Relaxed structures: amorphous Ge40As29Se31

A learned potential made each cell by melting and quenching, and DFT then relaxed it at 0 K.

A cell of the glass, with its volume free (As28Ge39Se30), relaxed in r2SCAN+rVV10:
97
Lattice="13.4847 0 0 0 13.4847 0 0 0 13.4847" pbc="T T T"
Se 12.056 7.932 0.045
Ge 2.652 1.829 0.101
Ge 8.589 4.671 0.105
Ge 9.365 9.007 0.137
As 7.961 0.115 0.208
Se 4.257 12.298 0.461
As 5.064 4.764 0.666
As 0.788 11.024 0.755
Ge 8.098 6.955 1.15
As 4.809 2.366 1.192
Ge 12.669 1.437 1.279
As 1.878 7.117 1.283
As 4.01 8.316 1.32
Ge 6.431 11.871 1.339
Ge 10.743 11.456 1.444
As 12.305 3.893 1.579
Ge 3.026 10.59 1.657
Se 1.431 0.751 1.849
Se 8.339 3.182 1.966
Se 10.914 0.316 2.361
As 12.725 10.274 2.533
Se 9.958 6.592 2.625
Ge 10.23 4.191 3.015
Ge 4.422 5.146 3
Se 2.338 4.197 3.428
Se 9.301 10.788 3.407
Ge 4.506 7.497 3.604
As 6.75 8.45 3.56
Ge 5.829 10.815 3.711
Se 13.449 7.047 3.876
Se 3.405 10.957 3.95
As 7.376 0.289 4.191
Se 3.866 1.055 4.582
Se 6.201 4.398 4.576
Ge 12.873 11.663 4.558
Se 0.337 0.376 4.727
Ge 10.491 11.949 5.111
Ge 5.936 2.031 5.298
Ge 1.398 5.574 5.307
As 9.605 0.796 5.383
As 9.996 4.208 5.549
Se 3.372 7.264 5.703
Ge 7.833 8.116 5.747
As 12.45 7.952 5.806
As 6.261 12.111 5.763
Se 12.342 3.753 5.861
Ge 10.102 6.87 5.87
Ge 12.073 1.325 6.113
As 0.405 10.003 6.167
Ge 4.628 5.189 6.656
Ge 7.826 10.406 6.795
Ge 3.344 0.931 6.936
Se 1.88 2.785 7.239
As 10.213 10.696 7.169
Se 2.374 12.215 7.246
Se 6.716 6.545 7.393
As 8.603 0.88 7.7
Ge 5.744 1.247 7.708
Ge 12.912 6.283 7.835
Se 4.126 9.574 8.168
As 9.222 3.176 8.345
Se 10.443 6.587 8.266
As 12.898 10.502 8.372
As 12.348 0.524 8.535
Ge 10.221 12.717 8.597
Se 2.686 5.825 8.889
Ge 5.891 8.194 8.962
Se 7.689 9.723 9.12
Ge 0.97 12.249 9.209
Se 5.116 2.972 9.373
Ge 13.134 8.315 9.447
Ge 11.137 2.453 9.62
Ge 2.399 3.389 9.597
Se 12.957 4 9.663
As 6.134 12.615 9.74
Ge 4.447 10.851 10.192
Ge 5.03 1.042 10.882
Se 10 12.06 10.911
Ge 3.181 6.751 11.007
As 1.637 8.763 10.971
As 5.604 7.209 11.184
Ge 11.501 7.479 11.169
As 2.225 11.251 11.167
Se 2.719 0.689 11.367
Se 9.136 7.766 11.51
Ge 12.771 5.387 11.679
Ge 7.694 12.17 11.68
Se 7.404 3.601 11.783
As 10.535 1.827 12.004
As 4.991 9.375 12.153
Se 12.67 0.844 12.452
Ge 6.322 1.745 12.861
Se 1.378 3.704 12.851
As 11.035 4.092 12.975
As 7.114 10.169 13.064
Ge 2.859 5.52 13.185
Ge 0.791 8.737 13.293

A cell of the glass, with its volume free (As30Ge41Se32), relaxed in r2SCAN+rVV10:
103
Lattice="13.844 0 0 0 13.844 0 0 0 13.844" pbc="T T T"
Se 3.918 13.443 0.2
Se 10.752 10.573 0.734
Ge 11.486 12.832 0.7
Ge 1.75 3.241 0.868
Se 5.427 9.079 0.985
Se 0.961 11.16 1.08
Se 1.042 5.438 1.234
As 7.607 6.73 1.237
Ge 3.312 6.406 1.265
As 9.771 0.624 1.575
As 7.756 13.002 1.563
Se 13.749 1.955 1.692
As 8.448 4.504 1.879
Ge 5.283 4.775 1.966
Ge 11.039 6.875 2.018
Ge 5.221 11.313 2.1
Ge 8.942 10.645 2.291
Ge 3.424 0.349 2.408
Ge 10.95 4.44 2.447
As 3.582 2.825 2.503
Se 13.079 7.975 2.522
Ge 2.818 10.518 2.537
Ge 13.249 12.272 2.497
As 8.979 8.031 2.765
As 2.399 8.133 2.768
Ge 0.989 0.26 3.037
Se 6.38 9.895 3.949
Ge 7.22 13.681 3.867
Se 7.335 2.188 4.43
Se 4.826 6.016 4.482
Ge 12.353 10.922 4.504
As 4.803 13.778 4.459
Se 11.39 1.198 4.614
As 9.865 10.671 4.57
Ge 2.403 3.108 4.747
As 0.415 4.679 4.677
As 9.97 4.975 4.763
Se 1.953 11.029 4.784
Ge 13.092 8.336 4.886
Ge 3.479 8.04 5.007
Ge 8.07 6.961 5.063
Se 1.308 1.045 5.29
As 8.924 12.71 5.505
As 1.166 6.827 5.668
Ge 3.986 11.826 5.722
As 11.301 6.782 5.847
Ge 10.989 3.086 5.973
As 5.706 10.077 6.215
Ge 5.971 1.783 6.417
Se 12.907 12.091 6.492
Ge 4.901 5.174 6.713
As 9.631 8.423 6.663
Ge 11.083 13.693 6.7
As 3.84 2.971 6.8
As 13.252 3.714 6.768
Ge 7.295 11.824 7.117
Se 7.102 5.491 7.575
As 9.549 2.05 7.704
As 12.229 5.627 7.863
As 3.678 13.047 7.9
Ge 7.394 3.16 7.96
As 0.439 6.956 8.037
As 6.033 13.74 8.129
Se 3.846 6.651 8.258
Se 9.031 11.344 8.727
As 2.033 5.193 8.765
Se 1.711 9.712 8.918
Ge 1.941 1.067 8.984
Se 9.329 7.527 8.986
Se 5.794 9.598 9.209
Se 12.89 1.966 9.735
Ge 8.133 9.407 9.802
Ge 3.014 11.526 9.784
Ge 10.531 2.339 9.925
Ge 12.887 12.04 10.081
Se 6.915 2.483 10.211
Se 1.424 13.095 10.787
Ge 5.068 3.981 10.88
Se 3.339 2.041 11.047
Ge 0.823 8.984 11.068
Ge 5.043 10.916 11.128
As 9.539 0.403 11.173
As 10.832 4.49 11.153
Ge 2.057 5.618 11.245
Se 13.806 6.775 11.304
Se 6.401 12.862 11.377
As 8.486 5.231 11.522
Se 12.823 10.247 11.739
Se 5.635 7.099 11.787
As 11.632 13.285 12.008
Ge 13.234 1.385 12.118
As 1.576 3.3 12.151
As 8.519 9.555 12.228
Ge 6.117 9.28 12.622
Ge 3.436 7.09 12.719
Se 2.567 9.316 12.652
Ge 8.941 7.188 12.994
Se 11.461 3.166 13.114
Ge 9.401 1.714 13.236
Se 5.614 3.474 13.399
Ge 8.026 3.759 13.437
Ge 6.197 0.359 13.466
Se 11.259 7.154 13.492

A cell of the glass, with its volume free (As28Ge39Se30), relaxed in r2SCAN+rVV10:
97
Lattice="13.4822 0 0 0 13.4822 0 0 0 13.4822" pbc="T T T"
As 1.353 2.349 0.317
Se 11.96 5.425 0.391
Ge 0.211 8.319 0.477
Se 11.31 9.002 0.503
Ge 0.898 10.854 0.721
Ge 12.379 0.4 0.8
Se 4.183 9.458 0.981
Se 8.03 9.816 1.107
Ge 2.803 4.203 1.274
Se 10.17 12.598 1.346
Se 8.916 3.652 1.741
As 4.779 2.695 1.977
Ge 5.806 11.925 2.016
Ge 11.744 10.719 2.302
Se 1.514 12.526 2.381
Se 6.904 0.66 2.566
Ge 12.795 4.909 2.57
Se 6.112 6.3 2.628
Ge 6.747 3.998 2.721
As 1.571 5.871 2.692
As 12.493 2.559 3.236
Ge 10.008 2.342 3.427
Ge 3.7 12.232 3.358
Ge 8.067 9.475 3.497
As 9.754 13.351 3.644
As 8.118 7.01 3.77
Se 11.684 6.406 3.99
Se 0.471 9.335 4.116
As 10.467 9.529 4.163
As 3.912 8.308 4.471
Se 3.632 0.788 4.721
Ge 6.014 1.096 4.737
As 12.043 12.925 4.656
As 6.769 3.474 5.132
As 1.464 5.423 5.127
Ge 6.463 10.623 5.119
As 3.854 4.815 5.4
As 3.976 10.603 5.362
Ge 1.735 7.86 5.51
As 12.808 3.001 5.657
As 9.157 3.059 5.656
Ge 11.116 4.869 5.796
As 10.995 11.11 6.008
Ge 7.255 7.177 6.091
Ge 6.932 12.814 6.234
As 4.814 6.928 6.318
Ge 13.41 10.357 6.266
As 8.993 0.649 6.517
Ge 11.649 0.989 6.507
Se 1.206 12.348 6.571
Se 7.3 9.369 7.072
Se 1.889 2.204 7.439
Se 8.207 5.651 7.627
Ge 3.345 4.024 7.661
Se 11.967 6.139 7.653
As 0.875 8.535 7.765
Se 5.383 12.454 8.04
Se 5.544 3.127 8.395
Ge 12.418 0.176 8.806
Ge 9.983 6.856 8.829
Ge 4.201 7.348 8.843
As 2.926 9.552 8.806
Ge 8.863 0.955 8.934
Ge 10.004 9.39 8.93
Ge 1.054 12.172 9.054
Se 9.848 3.093 9.239
As 2.382 5.681 9.163
Ge 4.771 0.879 9.365
Ge 2.142 0.994 9.512
Se 10.358 12.727 9.688
Ge 11.889 2.22 10.142
As 6.444 6.839 10.115
Se 12.253 9.691 10.342
Se 13.268 4.136 10.499
Ge 5.758 4.472 10.547
Ge 6.962 1.028 10.564
Ge 6.466 10.516 10.934
Se 10.069 5.869 11.002
Ge 3.332 4.495 11.134
As 2.543 8.638 11.095
Se 8.735 9.317 11.084
As 0.189 7.927 11.367
Se 3.836 12.352 11.634
As 2.759 2.136 11.734
As 7.282 3.083 11.989
Se 7.444 12.707 12.133
Ge 10.964 10.851 12.22
Se 11.198 1.933 12.527
As 6.296 6.767 12.567
Se 13.214 12.268 12.578
Ge 8.865 7.185 12.659
Ge 2.824 10.469 12.725
Ge 12.993 3.61 12.786
Se 2.844 5.876 13.002
As 5.188 2.237 13.104
Ge 6.156 9.168 13.132
Ge 5.327 13.186 13.362

A cell of the glass, with its volume free (As30Ge41Se32), relaxed in r2SCAN+rVV10:
103
Lattice="13.8818 0 0 0 13.8818 0 0 0 13.8818" pbc="T T T"
Ge 1.885 0.033 0.229
Se 3.612 10.376 0.298
Ge 11.683 10.476 0.339
Ge 8.986 0.084 0.694
Ge 0.793 2.138 0.756
Se 7.681 2.672 0.895
Se 2.833 3.498 1.059
Ge 8.164 10.169 1.077
Ge 10.214 5.567 1.205
Ge 0.773 8.353 1.431
Ge 4.412 1.246 1.493
As 13.184 12.04 1.511
As 3.125 7.063 1.6
Ge 12.571 5.322 1.769
Se 6.719 8.407 1.769
As 10.275 9.013 1.764
Ge 4.443 9.108 2.137
Se 7.461 12.269 2.127
Se 5.292 5.466 2.181
As 1.088 10.637 2.429
Se 2.85 13.498 2.381
As 10.711 0.155 2.564
Se 0.192 1.773 3.041
Ge 8.457 3.405 3.104
As 8.798 5.784 3.117
As 13.18 7.287 3.12
Ge 12.371 3.396 3.333
Ge 9.078 12.806 3.919
Ge 5.227 1.577 4.041
As 10.347 2.102 3.959
As 1.482 6.585 4.147
Ge 5.016 4.647 4.372
As 4.195 9.778 4.479
As 13.843 10.095 4.529
Se 3.323 2.948 4.592
Se 10.239 10.805 4.632
Ge 5.974 7.782 4.803
Ge 10.627 6.24 4.88
As 6.907 3.102 4.957
Se 5.571 13.403 5.142
As 2.01 8.763 5.208
Ge 7.883 0.376 5.625
Se 12.495 4.375 5.56
As 0.62 12.242 5.664
Ge 1.098 5.055 6.144
Se 4.41 6.21 6.077
As 12.458 13.638 6.059
Se 8.94 5.632 6.632
Se 7.264 9.237 6.639
Ge 10.732 11.976 6.685
As 11.371 8.346 6.774
Se 1.507 1.894 7.238
Ge 9.034 7.825 7.532
As 8.53 12.727 7.528
Ge 0.463 10.891 7.703
Ge 2.889 13.766 7.748
Ge 2.165 8.971 7.838
Ge 5.065 8.808 7.998
As 0.664 6.854 8.091
Ge 11.94 10.352 8.088
Se 10.202 2.663 8.245
As 12.102 6.546 8.26
Ge 12.963 0.165 8.46
Se 6.729 4.009 8.491
As 13.635 2.479 8.761
Ge 9.525 0.484 9.029
Se 3.303 4.484 8.985
Se 5.263 11.052 9.011
Se 0.949 12.731 9.288
Se 4.627 0.674 9.411
Ge 4.973 2.988 9.746
Ge 8.529 3.28 9.836
Se 5.853 7.311 9.888
As 8.752 7.701 9.982
Ge 8.938 10.284 10.035
Se 11.385 13.354 10.13
As 11.281 7.698 10.288
As 0.45 6.13 10.492
As 11.501 10.134 10.461
Se 1.988 9.798 10.623
Se 8.032 1.178 10.779
Ge 1.954 4.237 10.888
As 0.773 2.08 11.019
Ge 4.289 10.375 11.021
Se 9.007 4.891 11.576
Ge 1.642 7.816 11.878
Se 5.528 3.533 12.048
As 5.564 8.443 11.97
Ge 8.362 10.674 12.521
Se 6.885 12.606 12.524
Ge 11.927 7.119 12.63
Ge 13.161 2.983 12.834
Ge 3.529 4.578 12.756
Ge 4.6 12.086 12.774
As 3.926 0.558 12.866
Se 11.041 1.895 12.962
Ge 3.715 7.082 13.061
As 13.528 8.884 13.185
Se 10.288 12.148 13.156
Se 0.374 12.323 13.223
As 13.504 5.346 13.357
Ge 9.566 3.697 13.579
As 9.758 7.51 13.701

A cell of the glass, with its volume free (As28Ge39Se30), relaxed in r2SCAN+rVV10:
97
Lattice="13.5193 0 0 0 13.5193 0 0 0 13.5193" pbc="T T T"
As 6.546 6.717 0.006
Se 8.501 0.905 0.19
Ge 8.119 4.711 0.174
As 0.108 3.356 0.475
Se 13.257 7.436 0.484
As 2.698 0.857 0.709
Ge 12.242 5.331 0.969
As 2.081 4.624 1.146
Ge 2.103 7.275 1.206
Ge 7.637 12.381 1.196
As 5.054 13.453 1.285
Se 5.734 3.087 1.362
As 2.171 10.797 1.363
Se 4.563 11.038 1.365
Ge 9.982 2.156 1.655
Se 12.69 13.299 2.023
Ge 5.668 7.995 2.109
Se 8.056 8.535 2.367
As 9.04 4.431 2.575
Ge 12.662 2.374 2.662
Se 9.071 12.056 3.167
As 11.301 5.035 3.286
Ge 1.367 12.281 3.337
Ge 4.817 3.747 3.486
Ge 11.735 10.352 3.498
Ge 2.37 4.225 3.555
Ge 9.417 0.84 3.725
Se 4.694 13.355 3.705
As 5.864 5.909 3.819
As 11.149 7.588 3.904
As 1.359 6.473 4.159
As 1.073 2.292 4.305
Se 0.554 10.055 4.279
Ge 8.725 7.594 4.431
As 8.014 5.213 4.715
Ge 5.517 1.763 4.798
As 3.226 7.917 4.924
Se 11.448 0.642 5.031
As 6.693 10.622 5.11
As 7.858 1.501 5.612
As 10.469 10.363 5.772
As 4.57 6.125 5.91
Ge 11.112 2.847 6.113
As 0.252 5.676 6.22
Ge 11.741 7.139 6.248
Se 3.201 11.906 6.183
Ge 7.71 12.631 6.288
As 0.159 3.163 6.444
As 7.947 8.906 6.393
Se 3.988 2.152 6.587
Ge 5.141 10.746 7.004
Ge 2.416 8.61 7.139
Ge 0.903 10.767 7.067
Se 9.976 5.962 7.256
As 12.12 9.352 7.275
As 9.961 12.251 7.256
As 6.185 7.305 7.376
Ge 3.822 0.102 7.845
Se 0.447 0.477 8.117
Ge 1.469 6.598 8.198
Ge 7.597 3.877 8.305
Se 6.143 12.615 8.297
As 4.552 8.858 8.434
Ge 10.858 2.002 8.553
Se 8.484 1.689 9.199
Ge 9.133 10.852 9.19
Se 2.394 4.724 9.432
Se 5.49 3.218 9.512
As 11.066 9.322 9.507
Ge 4.772 5.595 9.559
Ge 10.676 6.2 9.641
Ge 12.115 0.093 9.711
Ge 7.119 9.344 9.676
Se 1.402 10.833 9.797
Se 11.823 3.849 9.878
Se 0.011 7.368 9.907
Ge 2.076 13.359 9.85
Ge 12.544 11.147 10.314
Se 8.383 5.2 10.39
Se 9.339 12.5 10.929
Ge 6.976 2.314 11.455
Ge 1.094 5.831 11.536
Ge 9.95 3.51 11.611
Se 5.309 0.463 11.714
Se 12.798 1.18 11.796
Ge 7.722 8.121 11.823
Se 6.424 10.35 11.861
As 3.333 1.847 12.049
Ge 4.747 5.86 12.097
Se 2.962 7.504 12.292
Se 9.789 8.941 12.715
Se 12.263 10.83 12.68
Ge 8.67 11.085 12.759
Se 10.463 5.702 12.898
As 2.136 12.334 12.998
Ge 13.318 12.872 13.232
Ge 4.035 3.852 13.346

A cell of the glass, with its volume free (As30Ge41Se32), relaxed in r2SCAN+rVV10:
103
Lattice="13.8876 0 0 0 13.8876 0 0 0 13.8876" pbc="T T T"
As 0.13 1.802 0.088
Se 10.603 7.651 0.52
Ge 2.238 3.591 0.576
Se 4.463 9.007 0.588
As 2.247 12.213 0.577
Ge 11.833 0.506 0.946
Se 7.866 10.395 0.866
Se 0.874 8.099 0.983
As 12.129 11.897 1.158
As 3.421 5.608 1.88
As 7.182 2.705 2.028
Ge 9.632 3.147 2.025
Se 13.499 4.755 2.013
As 7.024 6.735 2.121
Ge 9.604 9.231 2.078
Ge 0.439 12.089 2.231
Ge 4.803 7.654 2.526
Ge 1.243 6.373 2.635
As 8.6 13.294 2.789
Ge 6.975 11.466 2.903
Se 11.163 1.584 2.953
Se 0.424 0.377 3.226
Ge 11.023 11.05 3.216
Se 4.736 12.296 3.232
Se 10.202 5.058 3.275
Se 3.637 1.952 3.368
Ge 6.652 4.654 3.413
Ge 4.24 4.233 3.778
As 8.447 7.893 3.802
Se 0.959 10.358 3.794
Ge 7.245 1.115 3.917
Se 12.033 7.601 4.254
Ge 4.991 8.808 4.746
Ge 12.674 9.925 4.686
As 9.578 12.191 4.71
As 7.261 9.802 4.757
Ge 5.077 0.218 4.928
Ge 8.597 4.448 4.948
Ge 2.141 0.622 5.019
As 1.234 6.723 5.042
Ge 13.488 4.737 5.171
Se 8.632 2.145 5.598
Ge 3.29 5.533 5.604
As 3.608 10.586 5.866
As 1.182 2.805 6.086
As 5.333 6.776 6.14
Ge 11.288 7.117 6.462
Se 9.313 5.764 6.863
As 12.361 12.575 7.1
Se 11.507 2.232 7.207
As 12.971 10.152 7.169
Se 6.895 12.736 7.246
Se 4.998 2.939 7.446
As 2.836 4.019 7.489
Se 13.125 5.863 7.522
Se 2.478 9.25 7.515
As 10.81 9.124 7.739
Ge 5.178 11.055 7.733
As 10.032 12.593 7.932
Ge 13.79 1.863 7.958
Ge 4.317 7.803 8.073
As 0.072 13.451 8.844
Ge 11.597 4.35 8.878
Ge 10.301 0.957 9.009
As 6.151 9.14 8.997
As 8.387 2.532 9.066
As 3.975 12.617 9.171
Se 7.112 5.959 9.508
Ge 6.342 13.359 9.538
As 3.104 6.331 9.573
Se 0.118 3.482 9.796
Ge 5.025 2.863 9.874
Ge 11.124 7.682 9.885
Ge 9.917 11.509 10.229
Se 2.978 1.694 10.258
Ge 12.21 0.266 10.456
Ge 9.016 4.673 10.488
Ge 5.11 5.257 10.503
As 6.9 1.548 10.734
Ge 13.796 10.866 10.714
Se 9.406 9.181 10.92
As 2.722 8.256 11.069
As 4.985 9.319 11.148
Se 7.793 12.175 11.138
Ge 3.778 11.475 11.342
Se 13.007 8.518 11.396
Ge 13.018 2.238 11.718
As 11.777 12.158 11.781
Se 11.633 4.141 12.209
Ge 3.355 0.859 12.45
Se 1.523 5.023 12.545
As 1.784 10.6 12.595
Se 7.934 4.146 12.682
Se 5.006 13.023 12.704
Se 5.163 5.844 12.82
Ge 11.139 9.494 12.881
As 1.154 13.745 12.881
Ge 6.431 8.114 13.077
Se 10.056 0.767 13.199
Ge 2.928 7.012 13.274
Ge 9.878 3.137 13.494
Se 4.348 2.552 13.67
Ge 13.322 6.185 13.793
